Relaxed structures from a DFT study of WCl6 adsorbed on Ru(0001), with a full layer of H in fcc hollows

They can include metastable forms and reference structures, such as a clean host or a free molecule. Learned potentials proposed many of the starting structures, and made any amorphous part.

A slab (Cl6H16Ru64W), relaxed in r2SCAN+rVV10 with the first 32 atoms held:
87
Lattice="10.788 0 0 -5.394 9.3427 0 0 0 28" pbc="T T F"
Ru 0 1.557 5
Ru 2.697 1.557 5
Ru 5.394 1.557 5
Ru 8.091 1.557 5
Ru -1.349 3.893 5
Ru 1.349 3.893 5
Ru 4.045 3.893 5
Ru 6.743 3.893 5
Ru -2.697 6.229 5
Ru 0 6.229 5
Ru 2.697 6.229 5
Ru 5.394 6.229 5
Ru -4.045 8.564 5
Ru -1.349 8.564 5
Ru 1.349 8.564 5
Ru 4.045 8.564 5
Ru 1.349 0.779 7.126
Ru 4.045 0.779 7.126
Ru 6.743 0.779 7.126
Ru 9.44 0.779 7.126
Ru 0 3.114 7.126
Ru 2.697 3.114 7.126
Ru 5.394 3.114 7.126
Ru 8.091 3.114 7.126
Ru -1.349 5.45 7.126
Ru 1.349 5.45 7.126
Ru 4.045 5.45 7.126
Ru 6.743 5.45 7.126
Ru -2.697 7.786 7.126
Ru 0 7.786 7.126
Ru 2.697 7.786 7.126
Ru 5.394 7.786 7.126
Ru 0.004 1.56 9.237
Ru 5.402 1.552 9.227
Ru -1.346 3.889 9.235
Ru 1.351 3.892 9.238
Ru 4.048 3.896 9.224
Ru 6.748 3.89 9.218
Ru -2.694 6.223 9.225
Ru 0.009 6.231 9.231
Ru 2.703 6.22 9.22
Ru -4.04 8.561 9.226
Ru -1.34 8.56 9.232
Ru 1.35 8.564 9.225
Ru 4.051 8.562 9.222
Ru 8.1 1.545 9.261
Ru 2.693 1.551 9.258
Ru 5.393 6.237 9.26
Ru 1.343 0.774 11.337
Ru 4.064 0.77 11.339
Ru 6.718 0.795 11.335
Ru 9.475 0.781 11.342
Ru 0.006 3.137 11.34
Ru 2.707 3.123 11.336
Ru 5.399 3.111 11.322
Ru 8.089 3.123 11.338
Ru -1.35 5.449 11.333
Ru 1.352 5.425 11.329
Ru 4.048 5.415 11.333
Ru 6.761 5.437 11.339
Ru -2.68 7.775 11.321
Ru -0.019 7.787 11.332
Ru 5.415 7.772 11.31
Ru 2.695 7.775 11.453
H 8.052 0.002 12.321
H 1.41 2.356 12.334
H 9.389 2.353 12.328
H 4.017 6.962 12.339
H -2.646 9.327 12.348
H 4.04 2.32 12.367
H 6.749 2.331 12.375
H -2.682 4.667 12.392
H 0.009 4.736 12.357
H 2.692 4.668 12.398
H 5.403 4.679 12.369
H -3.999 6.967 12.355
H -1.345 7.008 12.375
H 1.349 7.004 12.352
H 0.004 9.334 12.396
H 2.735 7.818 13.046
Cl -0.013 0.063 13.397
Cl -0.018 3.159 14.651
Cl 8.367 1.113 15.256
Cl 2.125 0.962 15.609
W -0.163 1.093 15.682
Cl 5.093 8.292 16.493
Cl -0.303 1.986 17.739

A slab (Cl6H16Ru64W), relaxed in rev-vdW-DF2 with the first 32 atoms held:
87
Lattice="10.8452 0 0 -5.4226 9.3922 0 0 0 28.1484" pbc="T T F"
Ru 0 1.565 5.027
Ru 2.711 1.565 5.027
Ru 5.423 1.565 5.027
Ru 8.134 1.565 5.027
Ru -1.356 3.914 5.027
Ru 1.356 3.914 5.027
Ru 4.066 3.914 5.027
Ru 6.779 3.914 5.027
Ru -2.711 6.262 5.027
Ru 0 6.262 5.027
Ru 2.711 6.262 5.027
Ru 5.423 6.262 5.027
Ru -4.066 8.609 5.027
Ru -1.356 8.609 5.027
Ru 1.356 8.609 5.027
Ru 4.066 8.609 5.027
Ru 1.356 0.783 7.164
Ru 4.066 0.783 7.164
Ru 6.779 0.783 7.164
Ru 9.49 0.783 7.164
Ru 0 3.131 7.164
Ru 2.711 3.131 7.164
Ru 5.423 3.131 7.164
Ru 8.134 3.131 7.164
Ru -1.356 5.479 7.164
Ru 1.356 5.479 7.164
Ru 4.066 5.479 7.164
Ru 6.779 5.479 7.164
Ru -2.711 7.827 7.164
Ru 0 7.827 7.164
Ru 2.711 7.827 7.164
Ru 5.423 7.827 7.164
Ru 0.007 1.562 9.283
Ru 2.717 1.562 9.291
Ru 5.426 1.563 9.283
Ru 8.139 1.564 9.274
Ru -1.35 3.91 9.28
Ru 1.361 3.91 9.282
Ru 4.072 3.909 9.282
Ru 6.783 3.91 9.28
Ru -2.706 6.259 9.28
Ru 0.004 6.258 9.274
Ru 2.716 6.259 9.28
Ru 5.43 6.258 9.274
Ru -4.061 8.608 9.283
Ru -1.351 8.608 9.283
Ru 1.362 8.606 9.28
Ru 4.072 8.607 9.28
Ru 1.363 0.779 11.405
Ru 4.074 0.779 11.404
Ru 6.788 0.78 11.392
Ru 9.492 0.78 11.393
Ru 0.006 3.128 11.397
Ru 2.718 3.127 11.404
Ru 5.431 3.128 11.398
Ru 8.141 3.125 11.395
Ru -1.347 5.476 11.394
Ru 1.359 5.478 11.392
Ru 4.077 5.478 11.392
Ru 6.782 5.477 11.395
Ru -2.704 7.821 11.398
Ru 0.008 7.82 11.392
Ru 2.719 7.823 11.396
Ru 5.428 7.819 11.392
H -1.343 2.341 12.443
H 6.783 2.34 12.443
H 1.346 2.354 12.434
H 4.092 2.355 12.434
H -2.703 4.692 12.435
H 0.013 4.689 12.443
H 2.72 4.734 12.416
H 5.426 4.689 12.443
H -4.059 7.045 12.443
H -1.346 7.045 12.443
H 1.364 7.039 12.441
H 4.077 7.039 12.441
H -2.704 9.367 12.434
H 0.045 9.366 12.418
H 2.72 9.388 12.441
H 5.394 9.366 12.416
Cl 1.101 0.606 14.871
Cl 4.362 0.625 14.869
Cl 2.717 3.44 14.871
W 2.727 1.556 16.24
Cl 1.082 2.494 17.543
Cl 4.363 2.511 17.542
Cl -2.684 9.054 17.542

A slab (Cl6H16Ru64W), relaxed in vdW-DF2 with the first 32 atoms held:
87
Lattice="11.1785 0 0 -5.5893 9.6809 0 0 0 29.0136" pbc="T T F"
Ru 0 1.613 5.181
Ru 2.795 1.613 5.181
Ru 5.589 1.613 5.181
Ru 8.384 1.613 5.181
Ru -1.398 4.034 5.181
Ru 1.398 4.034 5.181
Ru 4.191 4.034 5.181
Ru 6.987 4.034 5.181
Ru -2.795 6.455 5.181
Ru 0 6.455 5.181
Ru 2.795 6.455 5.181
Ru 5.589 6.455 5.181
Ru -4.191 8.874 5.181
Ru -1.398 8.874 5.181
Ru 1.398 8.874 5.181
Ru 4.191 8.874 5.181
Ru 1.398 0.807 7.384
Ru 4.191 0.807 7.384
Ru 6.987 0.807 7.384
Ru 9.782 0.807 7.384
Ru 0 3.227 7.384
Ru 2.795 3.227 7.384
Ru 5.589 3.227 7.384
Ru 8.384 3.227 7.384
Ru -1.398 5.647 7.384
Ru 1.398 5.647 7.384
Ru 4.191 5.647 7.384
Ru 6.987 5.647 7.384
Ru -2.795 8.068 7.384
Ru 0 8.068 7.384
Ru 2.795 8.068 7.384
Ru 5.589 8.068 7.384
Ru 0.006 1.611 9.567
Ru 2.8 1.61 9.574
Ru 5.594 1.611 9.567
Ru 8.39 1.612 9.561
Ru -1.392 4.031 9.566
Ru 1.403 4.03 9.567
Ru 4.198 4.03 9.567
Ru 6.992 4.031 9.566
Ru 0.005 6.45 9.56
Ru 5.596 6.45 9.56
Ru -2.789 6.451 9.566
Ru 2.8 6.451 9.566
Ru -4.186 8.871 9.567
Ru -1.392 8.871 9.567
Ru 1.404 8.871 9.566
Ru 4.197 8.871 9.566
Ru 4.197 0.804 11.749
Ru 6.995 0.804 11.744
Ru 9.783 0.805 11.745
Ru 0.005 3.224 11.748
Ru 2.801 3.223 11.75
Ru 5.597 3.224 11.748
Ru 8.39 3.221 11.746
Ru -1.389 5.645 11.746
Ru 1.4 5.646 11.745
Ru 4.201 5.646 11.745
Ru 6.989 5.646 11.746
Ru -2.788 8.062 11.748
Ru 0.007 8.061 11.744
Ru 2.801 8.064 11.748
Ru 5.595 8.06 11.745
Ru 1.404 0.804 11.75
H 2.8 4.869 12.747
H 0.032 9.663 12.748
H 5.567 9.662 12.747
H -1.388 2.416 12.771
H 1.389 2.425 12.758
H 4.21 2.426 12.758
H 6.989 2.415 12.771
H -2.789 4.838 12.762
H 0.008 4.835 12.771
H 5.591 4.835 12.771
H -4.186 7.262 12.771
H -1.391 7.262 12.771
H 1.403 7.258 12.769
H 4.198 7.257 12.77
H -2.79 9.663 12.758
H 2.8 9.677 12.769
Cl 1.145 0.633 15.43
Cl 4.481 0.654 15.429
Cl 2.797 3.533 15.429
W 2.808 1.607 16.824
Cl 1.13 2.562 18.151
Cl 4.473 2.582 18.152
Cl -2.77 9.358 18.152
